Relaxed structures from a DFT study of GeCl4 adsorbed on hydroxylated anatase TiO2(001), with 4.7 terminal OH per nm²

They can include metastable forms and reference structures, such as a clean host or a free molecule. Learned potentials proposed many of the starting structures, and made any amorphous part.

A slab (Cl4GeH12O78Ti36), relaxed in r2SCAN+rVV10 with the first 63 atoms held:
131
Lattice="11.3252 0 0 0 11.3252 0 0 0 33" pbc="T T F"
H 8.209 0.358 5
H 1.219 0.565 5.51
H 5.074 3.08 5.616
O 7.602 0.597 5.709
H 11.316 2.146 5.725
O 0.296 0.587 5.818
O 3.492 0.589 5.821
H 3.692 1.567 5.768
H 7.426 2.144 5.76
O 11.254 3.138 5.788
O 4.137 3.077 5.883
O 7.269 3.125 5.881
O 0.017 5.879 6.621
O 3.733 5.895 6.627
O 7.56 5.909 6.598
O 11.28 9.149 6.622
O 3.805 9.166 6.598
O 7.571 9.197 6.658
Ti 11.31 4.165 7.205
Ti 3.755 10.856 7.22
Ti 7.536 10.867 7.233
Ti 3.772 4.221 7.28
Ti 7.527 4.213 7.252
Ti 11.322 10.812 7.269
Ti -0.001 7.499 7.414
Ti 3.772 7.538 7.405
Ti 7.549 7.511 7.417
O 9.453 11.131 7.65
O 5.666 11.151 7.643
O 1.909 3.917 7.657
O 9.411 4.004 7.693
O 5.644 4.198 7.778
O 5.663 7.532 7.775
O 9.434 7.519 7.785
O 1.884 7.566 7.78
O 1.871 10.9 7.752
O 3.765 3.738 9.233
O 7.541 3.722 9.218
O 11.323 3.737 9.187
O 7.551 11.246 9.197
O 11.315 11.25 9.237
O 3.781 11.277 9.204
O 3.774 7.502 9.328
O 7.546 7.479 9.333
O 11.324 7.494 9.337
Ti 1.874 3.714 9.639
Ti 9.431 3.734 9.633
Ti 5.655 11.305 9.639
Ti 9.438 11.298 9.65
Ti 5.659 3.75 9.663
Ti 1.887 7.501 9.727
Ti 5.658 7.518 9.728
Ti 9.437 7.51 9.728
Ti 1.89 11.271 9.658
O 1.877 1.839 10.058
O 5.665 1.846 10.059
O 9.434 1.844 10.06
O 1.883 5.615 10.093
O 5.657 5.631 10.125
O 9.435 5.617 10.103
O 1.894 9.389 10.119
O 5.66 9.404 10.093
O 9.427 9.398 10.096
O 5.643 11.286 11.605
O 9.439 11.295 11.638
O 1.874 3.72 11.671
O 5.667 3.721 11.694
O 9.429 3.724 11.678
O 1.885 7.512 11.673
O 5.661 7.517 11.699
O 9.428 7.508 11.687
O 1.885 11.294 11.654
Ti 1.884 9.412 12.04
Ti 5.655 9.409 12.032
Ti 9.427 9.414 12.028
Ti 5.652 1.828 12.081
Ti 1.887 1.858 12.105
Ti 9.43 1.866 12.096
Ti 1.882 5.609 12.096
Ti 5.669 5.588 12.125
Ti 9.433 5.601 12.127
O 3.768 9.41 12.438
O 7.542 9.414 12.425
O 11.319 9.387 12.427
O 3.763 1.843 12.534
O 7.551 1.811 12.508
O 11.315 1.812 12.546
O 3.779 5.617 12.528
O 11.323 5.593 12.538
O 7.542 5.617 12.576
O 5.667 1.43 13.975
O 1.898 6.016 13.991
O 1.876 9.443 13.995
O 9.43 9.413 13.972
O 5.658 9.474 13.983
O 1.882 1.698 14.088
O 9.412 1.716 14.094
O 5.633 5.788 14.116
O 9.453 5.871 14.068
Ti 7.543 9.405 14.349
Ti 11.314 9.405 14.341
Ti 3.769 9.435 14.358
Ti 0.002 1.438 14.511
Ti 3.788 1.416 14.517
Ti 7.541 1.39 14.476
Ti 0.013 6.084 14.507
Ti 3.773 6.099 14.482
Ti 7.557 6.056 14.559
O 3.798 7.78 15.115
O 7.525 7.773 15.129
O 11.324 7.787 15.129
O 7.595 11.056 15.138
O 11.272 11.098 15.097
O 3.734 11.061 15.171
O 4.079 2.498 15.895
O 7.174 2.515 15.889
O 0.24 5.034 15.913
O 3.429 4.976 15.908
O 11.315 2.493 16.025
H 3.859 3.474 15.968
H 0.114 4.047 16.018
H 7.536 4.065 16.048
O 7.618 5.055 15.999
H 6.23 2.517 16.138
H 2.497 4.984 16.186
H 10.79 2.187 16.779
Cl 9.468 9.009 17.515
Cl 9.173 1.069 18.087
Cl 0.972 10.9 18.238
Ge 10.239 10.629 18.63
Cl 9.946 10.275 20.692

A slab (Cl4GeH12O78Ti36), relaxed in r2SCAN+rVV10 with the first 63 atoms held:
131
Lattice="11.3252 0 0 0 11.3252 0 0 0 33" pbc="T T F"
H 8.209 0.358 5
H 1.219 0.565 5.51
H 5.074 3.08 5.616
O 7.602 0.597 5.709
H 11.316 2.146 5.725
O 0.296 0.587 5.818
O 3.492 0.589 5.821
H 3.692 1.567 5.768
H 7.426 2.144 5.76
O 11.254 3.138 5.788
O 4.137 3.077 5.883
O 7.269 3.125 5.881
O 0.017 5.879 6.621
O 3.733 5.895 6.627
O 7.56 5.909 6.598
O 11.28 9.149 6.622
O 3.805 9.166 6.598
O 7.571 9.197 6.658
Ti 11.31 4.165 7.205
Ti 3.755 10.856 7.22
Ti 7.536 10.867 7.233
Ti 3.772 4.221 7.28
Ti 7.527 4.213 7.252
Ti 11.322 10.812 7.269
Ti -0.001 7.499 7.414
Ti 3.772 7.538 7.405
Ti 7.549 7.511 7.417
O 9.453 11.131 7.65
O 5.666 11.151 7.643
O 1.909 3.917 7.657
O 9.411 4.004 7.693
O 5.644 4.198 7.778
O 5.663 7.532 7.775
O 9.434 7.519 7.785
O 1.884 7.566 7.78
O 1.871 10.9 7.752
O 3.765 3.738 9.233
O 7.541 3.722 9.218
O 11.323 3.737 9.187
O 7.551 11.246 9.197
O 11.315 11.25 9.237
O 3.781 11.277 9.204
O 3.774 7.502 9.328
O 7.546 7.479 9.333
O 11.324 7.494 9.337
Ti 1.874 3.714 9.639
Ti 9.431 3.734 9.633
Ti 5.655 11.305 9.639
Ti 9.438 11.298 9.65
Ti 5.659 3.75 9.663
Ti 1.887 7.501 9.727
Ti 5.658 7.518 9.728
Ti 9.437 7.51 9.728
Ti 1.89 11.271 9.658
O 1.877 1.839 10.058
O 5.665 1.846 10.059
O 9.434 1.844 10.06
O 1.883 5.615 10.093
O 5.657 5.631 10.125
O 9.435 5.617 10.103
O 1.894 9.389 10.119
O 5.66 9.404 10.093
O 9.427 9.398 10.096
O 5.603 11.296 11.603
O 9.487 11.295 11.62
O 1.876 3.721 11.673
O 5.635 3.708 11.687
O 9.458 3.709 11.659
O 1.879 7.52 11.669
O 5.671 7.528 11.711
O 9.399 7.513 11.708
O 1.887 11.289 11.658
Ti 5.672 9.416 12.041
Ti 9.389 9.413 12.04
Ti 5.626 1.824 12.074
Ti 9.486 1.849 12.057
Ti 1.894 1.861 12.092
Ti 1.871 5.62 12.096
Ti 5.671 5.589 12.121
Ti 9.399 5.582 12.111
Ti 1.881 9.408 12.051
O 11.303 9.373 12.444
O 7.534 9.514 12.423
O 0.015 1.799 12.522
O 3.77 1.825 12.54
O 7.573 1.754 12.466
O 7.536 5.568 12.46
O 11.311 5.631 12.527
O 3.76 5.652 12.512
O 3.77 9.411 12.458
O 5.697 1.522 14.015
O 1.879 6.027 13.995
O 1.868 9.404 14.014
O 9.391 9.549 14.006
O 5.678 9.576 14.007
O 1.884 1.733 14.085
O 9.442 1.761 14.054
O 9.44 5.58 14.091
O 5.601 5.667 14.116
Ti 11.297 9.398 14.333
Ti 7.58 1.772 14.374
O 7.536 7.58 14.438
Ti 7.528 9.334 14.401
Ti 3.771 9.454 14.364
Ti 0.04 1.444 14.513
Ti 3.794 1.445 14.532
O 7.207 3.648 14.517
Ti 11.319 6.038 14.498
Ti 3.765 6.101 14.471
Ti 7.575 5.761 14.562
H 6.299 3.687 14.857
O 3.856 7.785 15.087
O 11.195 7.752 15.076
O 11.315 11.104 15.073
O 3.721 11.084 15.172
O 7.591 11.303 15.27
O 3.964 2.559 15.875
O 0.289 5.013 15.921
O 3.384 5.028 15.929
O 11.268 2.467 16.044
H 3.756 3.537 15.983
H 0.142 4.032 16.037
H 2.442 5.045 16.182
O 7.588 5.618 16.349
H 10.602 2.22 16.703
Cl 7.983 2.28 16.878
Cl 7.419 8.98 16.876
H 7.638 4.872 16.955
Ge 7.677 11.256 17.058
Cl 9.574 11.075 18.046
Cl 5.917 0.198 18.225

A slab (Cl4GeH12O78Ti36), relaxed in r2SCAN+rVV10 with the first 63 atoms held:
131
Lattice="11.3252 0 0 0 11.3252 0 0 0 33" pbc="T T F"
H 8.209 0.358 5
H 1.219 0.565 5.51
H 5.074 3.08 5.616
O 7.602 0.597 5.709
H 11.316 2.146 5.725
O 0.296 0.587 5.818
O 3.492 0.589 5.821
H 3.692 1.567 5.768
H 7.426 2.144 5.76
O 11.254 3.138 5.788
O 4.137 3.077 5.883
O 7.269 3.125 5.881
O 0.017 5.879 6.621
O 3.733 5.895 6.627
O 7.56 5.909 6.598
O 11.28 9.149 6.622
O 3.805 9.166 6.598
O 7.571 9.197 6.658
Ti 11.31 4.165 7.205
Ti 3.755 10.856 7.22
Ti 7.536 10.867 7.233
Ti 3.772 4.221 7.28
Ti 7.527 4.213 7.252
Ti 11.322 10.812 7.269
Ti -0.001 7.499 7.414
Ti 3.772 7.538 7.405
Ti 7.549 7.511 7.417
O 9.453 11.131 7.65
O 5.666 11.151 7.643
O 1.909 3.917 7.657
O 9.411 4.004 7.693
O 5.644 4.198 7.778
O 5.663 7.532 7.775
O 9.434 7.519 7.785
O 1.884 7.566 7.78
O 1.871 10.9 7.752
O 3.765 3.738 9.233
O 7.541 3.722 9.218
O 11.323 3.737 9.187
O 7.551 11.246 9.197
O 11.315 11.25 9.237
O 3.781 11.277 9.204
O 3.774 7.502 9.328
O 7.546 7.479 9.333
O 11.324 7.494 9.337
Ti 1.874 3.714 9.639
Ti 9.431 3.734 9.633
Ti 5.655 11.305 9.639
Ti 9.438 11.298 9.65
Ti 5.659 3.75 9.663
Ti 1.887 7.501 9.727
Ti 5.658 7.518 9.728
Ti 9.437 7.51 9.728
Ti 1.89 11.271 9.658
O 1.877 1.839 10.058
O 5.665 1.846 10.059
O 9.434 1.844 10.06
O 1.883 5.615 10.093
O 5.657 5.631 10.125
O 9.435 5.617 10.103
O 1.894 9.389 10.119
O 5.66 9.404 10.093
O 9.427 9.398 10.096
O 5.643 11.286 11.605
O 9.438 11.296 11.638
O 1.874 3.72 11.671
O 5.667 3.721 11.694
O 9.429 3.724 11.679
O 1.884 7.512 11.673
O 5.661 7.517 11.699
O 9.428 7.508 11.687
O 1.885 11.294 11.655
Ti 1.883 9.413 12.04
Ti 5.655 9.409 12.032
Ti 9.427 9.414 12.029
Ti 5.651 1.828 12.08
Ti 1.887 1.859 12.104
Ti 9.429 1.866 12.096
Ti 1.882 5.609 12.096
Ti 5.669 5.588 12.125
Ti 9.433 5.601 12.127
O 3.768 9.41 12.438
O 7.542 9.414 12.425
O 11.319 9.388 12.427
O 3.763 1.844 12.534
O 7.55 1.811 12.508
O 11.315 1.812 12.545
O 3.78 5.617 12.528
O 11.323 5.593 12.538
O 7.542 5.617 12.577
O 5.667 1.427 13.974
O 1.898 6.016 13.991
O 1.876 9.444 13.995
O 9.43 9.416 13.972
O 5.658 9.473 13.983
O 1.882 1.701 14.089
O 9.411 1.714 14.093
O 5.633 5.79 14.116
O 9.453 5.87 14.068
Ti 7.543 9.406 14.349
Ti 11.313 9.407 14.341
Ti 3.769 9.435 14.358
Ti 0.003 1.439 14.51
Ti 3.788 1.417 14.516
Ti 7.54 1.39 14.475
Ti 0.014 6.085 14.507
Ti 3.773 6.099 14.482
Ti 7.558 6.057 14.56
O 3.798 7.78 15.115
O 7.527 7.775 15.13
O 11.323 7.788 15.127
O 7.594 11.056 15.14
O 11.274 11.1 15.099
O 3.734 11.062 15.171
O 4.083 2.5 15.893
O 7.169 2.518 15.884
O 0.241 5.038 15.915
O 3.43 4.976 15.908
O 11.31 2.499 16.021
H 3.861 3.475 15.966
H 0.114 4.05 16.017
H 7.533 4.067 16.047
O 7.618 5.058 16
H 6.224 2.522 16.128
H 2.497 4.985 16.187
H 10.772 2.2 16.769
Cl 9.522 9.031 17.517
Cl 9.151 1.088 18.072
Cl 0.977 10.989 18.257
Ge 10.247 10.672 18.632
Cl 9.945 10.322 20.692

A slab (Cl4GeH12O78Ti36), relaxed in r2SCAN+rVV10 with the first 63 atoms held:
131
Lattice="11.3252 0 0 0 11.3252 0 0 0 33" pbc="T T F"
H 8.209 0.358 5
H 1.219 0.565 5.51
H 5.074 3.08 5.616
O 7.602 0.597 5.709
H 11.316 2.146 5.725
O 0.296 0.587 5.818
O 3.492 0.589 5.821
H 3.692 1.567 5.768
H 7.426 2.144 5.76
O 11.254 3.138 5.788
O 4.137 3.077 5.883
O 7.269 3.125 5.881
O 0.017 5.879 6.621
O 3.733 5.895 6.627
O 7.56 5.909 6.598
O 11.28 9.149 6.622
O 3.805 9.166 6.598
O 7.571 9.197 6.658
Ti 11.31 4.165 7.205
Ti 3.755 10.856 7.22
Ti 7.536 10.867 7.233
Ti 3.772 4.221 7.28
Ti 7.527 4.213 7.252
Ti 11.322 10.812 7.269
Ti -0.001 7.499 7.414
Ti 3.772 7.538 7.405
Ti 7.549 7.511 7.417
O 9.453 11.131 7.65
O 5.666 11.151 7.643
O 1.909 3.917 7.657
O 9.411 4.004 7.693
O 5.644 4.198 7.778
O 5.663 7.532 7.775
O 9.434 7.519 7.785
O 1.884 7.566 7.78
O 1.871 10.9 7.752
O 3.765 3.738 9.233
O 7.541 3.722 9.218
O 11.323 3.737 9.187
O 7.551 11.246 9.197
O 11.315 11.25 9.237
O 3.781 11.277 9.204
O 3.774 7.502 9.328
O 7.546 7.479 9.333
O 11.324 7.494 9.337
Ti 1.874 3.714 9.639
Ti 9.431 3.734 9.633
Ti 5.655 11.305 9.639
Ti 9.438 11.298 9.65
Ti 5.659 3.75 9.663
Ti 1.887 7.501 9.727
Ti 5.658 7.518 9.728
Ti 9.437 7.51 9.728
Ti 1.89 11.271 9.658
O 1.877 1.839 10.058
O 5.665 1.846 10.059
O 9.434 1.844 10.06
O 1.883 5.615 10.093
O 5.657 5.631 10.125
O 9.435 5.617 10.103
O 1.894 9.389 10.119
O 5.66 9.404 10.093
O 9.427 9.398 10.096
O 5.643 11.286 11.605
O 9.438 11.296 11.638
O 1.874 3.72 11.671
O 5.667 3.721 11.694
O 9.429 3.724 11.679
O 1.884 7.512 11.673
O 5.661 7.517 11.699
O 9.428 7.508 11.687
O 1.885 11.294 11.654
Ti 1.884 9.412 12.04
Ti 5.655 9.409 12.032
Ti 9.427 9.414 12.028
Ti 5.652 1.828 12.081
Ti 1.887 1.859 12.104
Ti 9.43 1.866 12.096
Ti 1.882 5.609 12.096
Ti 5.669 5.588 12.125
Ti 9.433 5.601 12.127
O 3.768 9.411 12.438
O 7.542 9.414 12.425
O 11.319 9.387 12.427
O 3.763 1.843 12.534
O 7.551 1.811 12.508
O 11.315 1.812 12.546
O 3.78 5.617 12.528
O 11.323 5.593 12.537
O 7.542 5.617 12.576
O 5.667 1.428 13.975
O 1.898 6.014 13.991
O 1.876 9.443 13.995
O 9.431 9.414 13.972
O 5.658 9.473 13.983
O 1.882 1.7 14.089
O 9.412 1.715 14.093
O 5.633 5.788 14.116
O 9.453 5.87 14.068
Ti 7.543 9.405 14.349
Ti 11.314 9.405 14.341
Ti 3.769 9.435 14.358
Ti 0.003 1.438 14.511
Ti 3.789 1.416 14.517
Ti 7.541 1.389 14.475
Ti 0.013 6.083 14.507
Ti 3.773 6.099 14.482
Ti 7.558 6.056 14.559
O -0.001 7.786 15.127
O 3.798 7.779 15.115
O 7.527 7.774 15.13
O 7.595 11.056 15.139
O 11.273 11.098 15.098
O 3.734 11.062 15.171
O 4.081 2.499 15.894
O 7.172 2.517 15.886
O 0.239 5.035 15.914
O 3.429 4.976 15.908
O 11.312 2.495 16.024
H 3.86 3.474 15.967
H 0.113 4.047 16.018
H 7.535 4.066 16.047
O 7.618 5.056 16
H 6.228 2.519 16.133
H 2.497 4.984 16.187
H 10.778 2.192 16.773
Cl 9.506 9.011 17.515
Cl 9.157 1.069 18.072
Cl 0.976 10.948 18.25
Ge 10.244 10.646 18.629
Cl 9.943 10.295 20.69
